Relaxed point defects in Zr2GaN (P63/mmc)

Each is one defect in a periodic cell, named by the atoms that it adds and removes. Nearby atoms may have rearranged, and its site needn't be the most stable one. Unless it was free, the lattice is the bulk crystal's, which may come from another functional.

Se in place of one N atom (Ga18N17SeZr36), relaxed in r2SCAN:
72
Lattice="-9.7882 0 0 4.8941 -8.4768 0 0 0 13.9783" pbc="T T T"
N -3.252 -5.632 0
N 3.252 -5.632 0
N -4.894 -2.826 0.02
N -1.643 -2.845 0
N 1.643 -2.845 0
N -6.503 0 0
N -3.285 0 0
Se 0 0 0
Zr 0 -7.525 1.27
Zr -4.894 -4.706 1.272
Zr -1.623 -4.714 1.27
Zr 1.623 -4.714 1.27
Zr -6.523 -1.885 1.272
Zr -3.265 -1.885 1.272
Zr -3.103 -7.443 1.392
Zr 3.103 -7.443 1.392
Zr 0 -2.068 1.392
Ga -4.894 -6.558 3.514
Ga -1.52 -6.529 3.546
Ga 1.52 -6.529 3.546
Ga 0 -3.896 3.546
Ga -6.531 -3.771 3.501
Ga -3.257 -3.771 3.501
Ga -8.127 -0.959 3.514
Ga -1.661 -0.959 3.514
Ga -4.894 -0.935 3.501
Zr -3.263 -7.535 5.71
Zr 3.263 -7.535 5.71
Zr -4.894 -4.71 5.729
Zr -6.526 -1.884 5.729
Zr -3.262 -1.884 5.729
Zr 0 -1.883 5.71
Zr 0 -7.536 5.751
Zr -1.633 -4.709 5.751
Zr 1.633 -4.709 5.751
N -3.27 -5.664 6.989
N 0 -5.651 6.999
N 3.27 -5.664 6.989
N -4.894 -2.826 6.979
N -1.624 -2.813 6.989
N 1.624 -2.813 6.989
N -6.54 0 6.989
N -3.248 0 6.989
N 0 0 6.989
Zr -1.632 -6.593 8.25
Zr 1.632 -6.593 8.25
Zr -6.527 -3.768 8.228
Zr -3.261 -3.768 8.228
Zr 0 -3.767 8.25
Zr -4.894 -0.94 8.228
Zr -4.894 -6.594 8.269
Zr -8.157 -0.942 8.269
Zr -1.631 -0.942 8.269
Ga -4.894 -4.581 10.432
Ga -6.414 -1.948 10.432
Ga -3.374 -1.948 10.432
Ga -3.233 -7.518 10.464
Ga 0 -7.542 10.477
Ga 3.233 -7.518 10.464
Ga -1.637 -4.706 10.477
Ga 1.637 -4.706 10.477
Ga 0 -1.918 10.464
Zr -4.894 -6.409 12.586
Zr -7.997 -1.034 12.586
Zr -1.791 -1.034 12.586
Zr -1.629 -6.592 12.706
Zr 1.629 -6.592 12.706
Zr -6.517 -3.762 12.708
Zr -3.271 -3.762 12.708
Zr 0 -3.771 12.706
Zr -4.894 -0.952 12.708
N 0 -5.651 13.959
